Relaxed structures: Ia-3 Dy2O3(110) on P42/nmc ZrO2(100)

1 cell of Dy2O3(110) on 4 of ZrO2(100), with [1-1-1] along [021]; the film is strained by −1.6% and −3.8% in the plane and +2.4% along its normal. The learned potential PET-MAD placed the film on the substrate, for up to three pairs of terminations. DFT then relaxed up to 6 Å on each side of the interface, with the rest of the substrate held and the rest of the film rigid, and the same atoms of each slab alone.

The interface (40 Dy, 148 O and 44 Zr atoms), relaxed in r2SCAN+rVV10:
232
Lattice="7.1917 5.2012 0 -7.1917 5.2012 0 0 0 51.2" pbc="T T F"
O -5.395 6.178 6.898
O -1.799 6.178 6.898
O 1.797 6.178 6.898
O 5.393 6.178 6.898
O -1.799 3.429 6.953
O 1.797 3.429 6.953
O -1.799 8.63 6.953
O 1.797 8.63 6.953
Zr 0 2.107 7.237
Zr -3.596 7.309 7.237
Zr 0 7.309 7.237
Zr 3.595 7.309 7.237
Zr -5.393 4.759 8.503
Zr -1.797 4.759 8.503
Zr 1.799 4.759 8.503
Zr 5.394 4.759 8.503
O 0.001 0.749 8.757
O -3.597 3.389 8.79
O -0.001 3.389 8.79
O 3.594 3.389 8.79
O -3.594 5.951 8.757
O 0.001 5.95 8.757
O 3.597 5.95 8.757
O -0.001 8.59 8.79
O -5.396 4.185 10.567
O -1.8 4.185 10.567
O 1.795 4.185 10.567
O 5.391 4.185 10.567
O -1.797 1.598 10.721
O 1.799 1.598 10.721
Zr 0.003 2.546 10.724
O -1.797 6.799 10.721
O 1.799 6.799 10.721
Zr -3.593 7.747 10.724
Zr 0.003 7.747 10.724
Zr 3.598 7.747 10.724
O 0 1.041 12.409
O -3.596 3.642 12.409
O 0 3.642 12.409
O 3.596 3.642 12.409
Zr -5.394 5.201 12.409
Zr -1.798 5.201 12.409
Zr 1.798 5.201 12.409
Zr 5.394 5.201 12.409
O -3.596 6.242 12.409
O 0 6.242 12.409
O 3.596 6.242 12.409
O 0 8.843 12.409
O -1.798 1.56 14.207
O 1.798 1.56 14.207
Zr -3.596 2.601 14.207
Zr 0 2.601 14.207
Zr 3.596 2.601 14.207
O -5.394 4.16 14.207
O -1.798 4.16 14.207
O 1.798 4.16 14.207
O 5.394 4.16 14.207
O -1.798 6.761 14.207
O 1.798 6.761 14.207
Zr 0 7.802 14.207
O 0 1.041 16.005
O -3.596 3.642 16.005
O 0 3.642 16.005
O 3.596 3.642 16.005
Zr -5.394 5.201 16.005
Zr -1.798 5.201 16.005
Zr 1.798 5.201 16.005
Zr 5.394 5.201 16.005
O -3.596 6.242 16.005
O 0 6.242 16.005
O 3.596 6.242 16.005
O 0 8.843 16.005
O -1.798 1.56 17.803
O 1.798 1.56 17.803
Zr -3.596 2.601 17.803
Zr 0 2.601 17.803
Zr 3.596 2.601 17.803
O -5.394 4.16 17.803
O -1.798 4.16 17.803
O 1.798 4.16 17.803
O 5.394 4.16 17.803
O -1.798 6.761 17.803
O 1.798 6.761 17.803
Zr 0 7.802 17.803
O 0 1.041 19.601
O -3.596 3.642 19.601
O 0 3.642 19.601
O 3.596 3.642 19.601
Zr -5.394 5.201 19.601
Zr -1.798 5.201 19.601
Zr 1.798 5.201 19.601
Zr 5.394 5.201 19.601
O -3.596 6.242 19.601
O 0 6.242 19.601
O 3.596 6.242 19.601
O 0 8.843 19.601
Zr -0.037 2.613 21.349
O -1.795 1.549 21.398
O 1.73 1.571 21.395
O -5.379 4.139 21.392
O -1.759 4.168 21.371
O 1.871 4.183 21.411
O 5.276 4.169 21.424
O -1.727 6.775 21.41
O 1.787 6.75 21.406
Zr -3.601 7.791 21.446
Zr 0.031 7.806 21.387
Zr 3.594 7.772 21.374
O -3.576 6.135 22.886
O 0.071 3.633 23.116
O -3.455 3.652 23.164
Zr -5.371 5.238 23.159
Zr -1.763 5.217 23.191
O 3.564 6.234 23.201
O -0.093 8.838 23.155
O -0.076 1.034 23.346
O 3.496 3.613 23.332
Zr 1.779 5.103 23.279
Zr 5.328 5.11 23.263
O 0.064 6.25 23.372
O -5.403 4.036 24.805
O 1.946 1.485 24.867
Zr 0 2.473 24.89
Zr -3.601 2.667 24.892
O -1.98 6.728 24.895
O -1.552 4.034 24.995
O 5.423 4.036 25.01
Zr -0.042 7.85 25.011
O -1.935 1.465 25.192
O 1.531 4.001 25.162
O 1.941 6.706 25.21
Zr 3.582 2.819 25.277
O -3.642 3.68 26.724
Dy -5.368 5.256 26.696
Dy -1.973 5.302 26.71
O 0.085 9.097 26.71
O 3.642 4.208 26.848
O 0.146 1.669 26.94
O -0.164 6.484 26.931
Dy 1.721 5.312 26.955
Dy 5.588 5.276 26.998
O -3.634 6.702 27.095
Dy 0.229 7.941 28.601
O 1.552 3.854 28.655
O -1.65 4.31 28.686
O 2.098 6.634 28.746
Dy -3.577 3.028 28.838
Dy 3.567 2.974 28.813
O 5.093 6.595 28.846
O -5.448 4.361 28.908
O -1.625 9.058 28.938
Dy -0.21 2.626 29.022
O -3.555 6.602 30.376
Dy 1.569 5.299 30.468
O -0.176 6.805 30.502
O 0.144 1.122 30.624
Dy -1.794 5.259 30.74
Dy 5.375 5.273 30.689
O 3.425 4.197 30.785
O -3.434 3.734 30.965
O -0.05 3.904 31.033
Dy -5.191 5.23 30.976
Dy -3.4 7.867 32.358
O -2.026 1.486 32.462
O 1.893 6.24 32.478
O -1.497 9.12 32.521
Dy -0.008 2.365 32.627
Dy -0.009 7.5 32.629
O 1.478 9.122 32.737
O 2.006 1.49 32.795
O -1.913 6.24 32.777
Dy 3.382 7.871 32.897
O 0.032 3.927 34.214
O 3.427 3.732 34.305
Dy 5.182 5.223 34.273
O -3.451 4.204 34.469
Dy -5.403 5.267 34.542
Dy 1.788 5.265 34.541
O -0.166 1.127 34.617
Dy -1.604 5.308 34.81
O 0.15 6.8 34.777
O 3.542 6.605 34.869
Dy 0.194 2.663 36.187
O 5.491 4.29 36.307
O -5.092 6.614 36.347
O 1.571 9.043 36.289
Dy -3.607 2.964 36.456
Dy 3.586 3.032 36.455
O -1.59 3.842 36.622
O 1.684 4.294 36.606
O -2.118 6.612 36.565
Dy -0.214 7.863 36.726
O 3.63 6.606 38.043
O -0.169 1.599 38.134
Dy -5.604 5.312 38.1
O 0.144 6.325 38.297
O -3.761 4.204 38.446
Dy -1.808 5.262 38.37
Dy 5.386 5.266 38.37
O 3.748 3.732 38.606
Dy 1.993 5.221 38.639
O -0.052 9.127 38.695
Dy -3.395 2.643 40.019
O -5.279 6.259 40.12
O -2.018 6.704 40.102
O -1.486 3.911 40.155
Dy -0.008 2.295 40.273
Dy 0.009 7.573 40.289
O 1.482 3.918 40.41
Dy 3.381 2.689 40.529
O 5.285 6.207 40.472
O 2.009 6.669 40.462
O -3.749 3.758 41.922
Dy -1.979 5.236 41.903
O 0.046 9.152 41.902
O 3.737 4.195 42.177
Dy -5.391 5.288 42.209
Dy 1.763 5.284 42.315
O -0.168 6.37 42.264
O 0.16 1.651 42.439
O -3.621 6.613 42.523
Dy 5.575 5.328 42.604
O 2.117 6.753 43.836
Dy 0.28 7.973 43.787
O -1.659 4.296 43.883
Dy 3.619 2.962 43.972
Dy -3.602 3.076 44.012
O 1.647 3.756 44.079
O -2.026 1.519 44.226
Dy -0.272 2.775 44.239
O -5.416 4.366 44.209
O -1.62 8.853 44.291

The strained slab of Ia-3 Dy2O3(110) alone (40 Dy and 60 O atoms), relaxed in r2SCAN+rVV10:
100
Lattice="7.1917 5.2012 0 -7.1917 5.2012 0 0 0 30.72" pbc="T T F"
O 0.065 9.185 6.534
O -3.712 3.737 6.612
O 3.735 4.44 6.711
Dy -2.078 5.182 6.695
O -0.153 6.166 6.748
Dy -5.421 5.234 6.912
Dy 1.794 5.223 6.955
O 0.197 1.572 7.123
Dy 5.657 5.283 7.125
O -3.563 6.532 7.201
Dy 0.156 7.823 8.262
O 1.574 3.862 8.549
Dy 3.606 2.979 8.627
O -1.704 4.298 8.594
O 2.067 6.591 8.558
Dy -3.612 3.006 8.701
O -1.578 9.059 8.834
O -5.524 4.258 8.86
O 5.075 6.613 8.868
Dy -0.217 2.631 8.983
O -3.57 6.625 10.281
Dy 1.574 5.321 10.38
O -0.176 6.818 10.36
O 0.153 1.126 10.562
Dy -1.809 5.286 10.636
Dy 5.392 5.251 10.631
O 3.433 4.204 10.678
O -3.442 3.734 10.857
Dy -5.191 5.224 10.886
O -0.037 3.943 10.959
Dy -3.399 7.871 12.263
O -2.026 1.49 12.367
O 1.893 6.244 12.383
O -1.496 9.123 12.426
Dy -0.008 2.369 12.532
Dy -0.009 7.503 12.534
O 1.478 9.126 12.642
O 2.007 1.493 12.7
O -1.913 6.244 12.682
Dy 3.382 7.874 12.802
O 0.032 3.931 14.119
O 3.427 3.736 14.21
Dy 5.182 5.227 14.178
O -3.451 4.207 14.374
Dy -5.403 5.271 14.447
Dy 1.789 5.269 14.447
O -0.166 1.131 14.523
Dy -1.604 5.312 14.716
O 0.15 6.804 14.683
O 3.542 6.608 14.774
Dy 0.194 2.666 16.092
O 5.491 4.294 16.212
O 1.572 9.046 16.194
O -5.092 6.617 16.252
Dy -3.607 2.967 16.361
Dy 3.586 3.036 16.36
O -1.59 3.845 16.527
O 1.684 4.297 16.511
O -2.118 6.616 16.47
Dy -0.214 7.866 16.631
O 3.63 6.609 17.948
O -0.169 1.603 18.039
Dy -5.604 5.315 18.005
O 0.144 6.329 18.202
Dy -1.807 5.266 18.276
Dy 5.386 5.27 18.275
O -3.761 4.208 18.351
O 3.748 3.736 18.511
Dy 1.993 5.225 18.544
O -0.051 9.13 18.601
Dy -3.395 2.646 19.924
O -5.279 6.263 20.025
O -2.018 6.708 20.007
O -1.486 3.915 20.06
Dy -0.008 2.299 20.178
Dy 0.009 7.577 20.194
O 1.482 3.921 20.315
Dy 3.381 2.693 20.434
O 5.285 6.211 20.377
O 2.009 6.673 20.368
O -3.749 3.762 21.828
Dy -1.978 5.24 21.808
O 0.046 9.155 21.807
O 3.737 4.199 22.082
Dy -5.391 5.291 22.114
Dy 1.763 5.287 22.221
O -0.168 6.373 22.169
O 0.16 1.655 22.344
O -3.621 6.616 22.429
Dy 5.576 5.332 22.509
O 2.117 6.756 23.741
Dy 0.281 7.977 23.692
O -1.659 4.299 23.788
Dy 3.619 2.965 23.877
Dy -3.602 3.079 23.918
O 1.647 3.76 23.984
O -2.025 1.523 24.131
Dy -0.271 2.778 24.144
O -5.415 4.369 24.115
O -1.62 8.857 24.196

The interface (40 Dy, 148 O and 44 Zr atoms), relaxed in r2SCAN+rVV10:
232
Lattice="7.1917 5.2012 0 -7.1917 5.2012 0 0 0 51.2" pbc="T T F"
O -1.799 3.429 6.916
O 1.797 3.429 6.916
O -5.395 6.178 6.861
O -1.799 6.178 6.861
O 1.797 6.178 6.861
O 5.393 6.178 6.861
O -1.799 8.63 6.916
O 1.797 8.63 6.916
Zr 0 2.107 7.2
Zr -3.596 7.309 7.2
Zr 0 7.309 7.2
Zr 3.595 7.309 7.2
Zr -5.393 4.759 8.466
Zr -1.797 4.759 8.466
Zr 1.799 4.759 8.466
Zr 5.394 4.759 8.466
O 0.001 0.749 8.72
O -3.594 5.951 8.72
O 0.001 5.95 8.72
O 3.597 5.95 8.72
O -3.597 3.389 8.753
O -0.001 3.389 8.753
O 3.594 3.389 8.753
O -0.001 8.59 8.753
O -5.396 4.185 10.529
O -1.8 4.185 10.529
O 1.795 4.185 10.529
O 5.391 4.185 10.529
O -1.797 1.598 10.684
O 1.799 1.598 10.684
Zr 0.003 2.546 10.687
O -1.797 6.799 10.684
O 1.799 6.799 10.684
Zr -3.593 7.747 10.687
Zr 0.003 7.747 10.687
Zr 3.598 7.747 10.687
O 0 1.041 12.371
O -3.596 3.642 12.371
O 0 3.642 12.371
O 3.596 3.642 12.371
Zr -5.394 5.201 12.371
Zr -1.798 5.201 12.371
Zr 1.798 5.201 12.371
Zr 5.394 5.201 12.371
O -3.596 6.242 12.371
O 0 6.242 12.371
O 3.596 6.242 12.371
O 0 8.843 12.371
O -1.798 1.56 14.169
O 1.798 1.56 14.169
Zr -3.596 2.601 14.169
Zr 0 2.601 14.169
Zr 3.596 2.601 14.169
O -5.394 4.16 14.169
O -1.798 4.16 14.169
O 1.798 4.16 14.169
O 5.394 4.16 14.169
O -1.798 6.761 14.169
O 1.798 6.761 14.169
Zr 0 7.802 14.169
O 0 1.041 15.967
O -3.596 3.642 15.967
O 0 3.642 15.967
O 3.596 3.642 15.967
Zr -5.394 5.201 15.967
Zr -1.798 5.201 15.967
Zr 1.798 5.201 15.967
Zr 5.394 5.201 15.967
O -3.596 6.242 15.967
O 0 6.242 15.967
O 3.596 6.242 15.967
O 0 8.843 15.967
O -1.798 1.56 17.765
O 1.798 1.56 17.765
Zr -3.596 2.601 17.765
Zr 0 2.601 17.765
Zr 3.596 2.601 17.765
O -5.394 4.16 17.765
O -1.798 4.16 17.765
O 1.798 4.16 17.765
O 5.394 4.16 17.765
O -1.798 6.761 17.765
O 1.798 6.761 17.765
Zr 0 7.802 17.765
O 0 1.041 19.563
O -3.596 3.642 19.563
O 0 3.642 19.563
O 3.596 3.642 19.563
Zr -5.394 5.201 19.563
Zr -1.798 5.201 19.563
Zr 1.798 5.201 19.563
Zr 5.394 5.201 19.563
O -3.596 6.242 19.563
O 0 6.242 19.563
O 3.596 6.242 19.563
O 0 8.843 19.563
O -1.782 1.556 21.34
Zr -0.01 2.609 21.315
O 5.381 4.149 21.342
O -1.777 4.175 21.348
O 1.781 6.797 21.297
Zr -3.593 7.778 21.303
O 1.789 1.558 21.351
O -5.365 4.148 21.398
O 1.762 4.172 21.357
O -1.789 6.746 21.41
Zr 0 7.791 21.37
Zr 3.608 7.785 21.396
O 3.549 6.162 22.981
O 3.538 3.627 23.08
O -0.014 3.672 23.131
O -0.038 1.051 23.157
O -3.367 3.586 23.247
Zr -1.736 5.15 23.226
Zr 1.813 5.143 23.22
Zr -5.445 5.183 23.161
Zr 5.308 5.159 23.165
O -3.602 6.193 23.16
O 0.079 6.246 23.194
O -0.098 8.86 23.203
O -1.86 1.489 24.805
O 1.759 1.477 24.84
Zr -0.059 2.518 24.809
O -1.771 6.673 24.811
Zr -3.561 7.666 24.757
O -5.33 4.079 24.851
O 5.116 4.038 25.021
O 1.908 6.773 24.956
Zr 0.08 7.789 24.99
O 1.786 4.045 25.095
Zr -3.572 2.785 25.167
O -1.586 4.033 25.185
Dy 5.548 5.339 26.68
Dy -5.405 5.502 26.719
O -0.067 6.456 26.74
O 0.139 9.127 26.736
Dy 1.841 5.478 26.843
O -3.566 6.944 26.758
O -0.054 1.71 26.866
O -3.776 3.99 26.904
O 3.747 6.549 26.945
Dy -1.947 5.35 26.962
O 1.858 3.959 28.448
Dy -0.198 7.884 28.529
O -1.599 3.745 28.622
O 5.179 4.194 28.566
Dy 3.573 2.589 28.819
Dy -3.57 2.696 28.754
O -5.266 6.23 28.943
O 1.678 6.801 28.852
Dy 0.213 2.598 28.985
O -1.819 6.5 29.045
Dy 2.023 5.255 30.396
O -3.782 4.085 30.505
O 3.935 6.52 30.544
O 0.117 8.827 30.534
Dy -1.763 4.943 30.641
Dy 5.397 4.888 30.687
O -0.299 1.306 30.76
O 3.485 3.623 30.844
O 0.238 4.053 30.812
Dy -5.595 5.247 30.932
O -1.735 6.507 32.249
O 1.66 6.312 32.34
Dy 3.414 7.803 32.308
O 1.974 1.582 32.504
Dy 0.022 2.646 32.577
Dy 0.021 7.845 32.577
O -1.933 3.707 32.653
O 5.574 4.179 32.813
Dy -3.372 7.888 32.846
O -5.417 3.983 32.904
Dy -1.573 5.242 34.222
O -0.196 1.22 34.324
O 3.723 6.87 34.342
O 0.332 3.992 34.382
Dy -5.374 5.543 34.491
Dy 1.819 5.612 34.49
O 3.306 3.991 34.6
O -0.083 6.873 34.641
O -3.357 6.422 34.657
Dy 5.211 5.241 34.761
Dy -0.18 2.69 36.135
O -5.329 3.985 36.078
O -1.937 4.179 36.169
O -1.623 8.905 36.332
Dy -3.573 2.645 36.405
Dy 3.617 2.641 36.406
O 1.663 1.583 36.481
O 1.981 6.312 36.641
O 5.373 6.505 36.731
Dy 0.225 7.801 36.674
Dy -5.167 5.246 38.05
O 0.126 3.619 38.169
O 3.398 4.066 38.153
O -3.264 6.498 38.212
Dy -1.776 4.878 38.32
Dy 5.416 4.945 38.318
O -0.289 6.501 38.428
O -3.681 3.619 38.468
O 0.239 9.271 38.486
Dy 1.615 5.249 38.588
O -1.751 1.315 39.892
Dy 3.407 2.594 39.974
O -5.534 6.311 39.996
Dy 0.022 2.656 40.222
O 1.972 6.786 40.176
Dy 0.016 7.83 40.23
O -1.936 8.898 40.291
Dy -3.364 2.697 40.479
O -1.615 4.191 40.502
O 1.779 4.003 40.578
Dy 5.614 5.203 41.882
O -0.207 6.426 42.023
O -3.462 6.841 42.004
O 0.332 9.191 41.993
Dy 1.799 5.548 42.238
Dy -5.367 5.585 42.166
O -0.092 1.677 42.266
O -3.852 3.971 42.308
O 3.831 6.431 42.31
Dy -1.942 5.2 42.597
O 1.8 3.931 43.697
O 5.223 4.146 43.749
Dy -0.247 7.865 43.752
Dy -3.575 2.594 43.919
Dy -3.554 7.816 43.968
O -1.639 3.538 44.139
Dy 0.297 2.573 44.174
O 1.68 7.03 44.16
O -5.281 6.324 44.264
O -1.846 6.56 44.324

The strained slab of Ia-3 Dy2O3(110) alone (40 Dy and 60 O atoms), relaxed in r2SCAN+rVV10:
100
Lattice="7.1917 5.2012 0 -7.1917 5.2012 0 0 0 30.72" pbc="T T F"
O -0.171 6.253 6.548
Dy 5.67 5.335 6.59
O -3.56 6.954 6.616
O 0.253 9.297 6.613
Dy -5.378 5.668 6.825
O 3.758 6.339 6.763
Dy 1.785 5.547 6.863
O -0.154 1.655 6.963
O -3.913 4.141 7.004
Dy -2.07 5.361 7.058
Dy -0.169 7.905 8.223
O 1.831 3.994 8.301
O 5.252 4.232 8.389
Dy -3.534 2.656 8.504
Dy 3.605 2.676 8.62
O -1.615 3.762 8.563
O 1.673 6.765 8.642
Dy 0.193 2.624 8.93
O -5.222 6.345 8.9
O -1.841 6.535 8.921
Dy 2.032 5.273 10.294
O 0.129 8.793 10.347
O -3.795 4.047 10.353
O 3.929 6.5 10.418
Dy -1.797 4.949 10.535
Dy 5.418 4.88 10.547
O -0.297 1.296 10.662
O 3.489 3.644 10.697
O 0.23 4.09 10.717
Dy -5.583 5.224 10.803
O -1.734 6.511 12.117
O 1.66 6.316 12.209
Dy 3.415 7.807 12.177
O 1.974 1.587 12.372
Dy 0.022 2.65 12.446
Dy 0.022 7.849 12.445
O -1.932 3.711 12.521
O 5.575 4.183 12.681
Dy -3.371 7.892 12.714
O -5.416 3.988 12.772
Dy -1.572 5.247 14.09
O -0.195 1.225 14.193
O 3.724 6.874 14.211
O 0.333 3.997 14.251
Dy -5.373 5.548 14.36
Dy 1.819 5.617 14.358
O 3.307 3.995 14.469
O -3.356 6.426 14.525
O -0.083 6.878 14.509
Dy 5.211 5.246 14.629
O -5.328 3.989 15.947
Dy -0.179 2.695 16.004
O -1.936 4.183 16.037
O -1.622 8.909 16.2
O 1.664 1.587 16.349
Dy -3.572 2.649 16.273
Dy 3.618 2.645 16.274
O 1.982 6.316 16.51
Dy 0.226 7.805 16.542
O 5.374 6.51 16.599
Dy -5.166 5.25 17.918
O 0.127 3.623 18.038
O 3.399 4.07 18.021
O -3.263 6.503 18.08
Dy -1.775 4.883 18.188
Dy 5.417 4.949 18.186
O -3.68 3.623 18.337
O -0.288 6.505 18.297
O 0.24 9.275 18.355
Dy 1.615 5.253 18.457
O -1.75 1.319 19.76
Dy 3.408 2.599 19.842
O -5.533 6.315 19.865
O 1.973 6.791 20.044
Dy 0.023 2.66 20.09
Dy 0.017 7.834 20.098
O -1.936 8.902 20.159
Dy -3.363 2.702 20.347
O 1.779 4.007 20.446
O -1.614 4.195 20.37
Dy 5.615 5.207 21.75
O -0.206 6.431 21.891
O -3.461 6.846 21.873
O 0.332 9.196 21.861
Dy -5.366 5.589 22.035
O -0.091 1.681 22.135
Dy 1.8 5.553 22.106
O -3.852 3.976 22.176
O 3.832 6.435 22.178
Dy -1.942 5.205 22.465
O 1.801 3.935 23.566
O 5.224 4.151 23.617
Dy -0.246 7.869 23.62
Dy -3.574 2.599 23.787
Dy -3.553 7.82 23.836
Dy 0.297 2.578 24.042
O -1.639 3.542 24.007
O 1.681 7.035 24.028
O -5.28 6.328 24.133
O -1.845 6.565 24.193
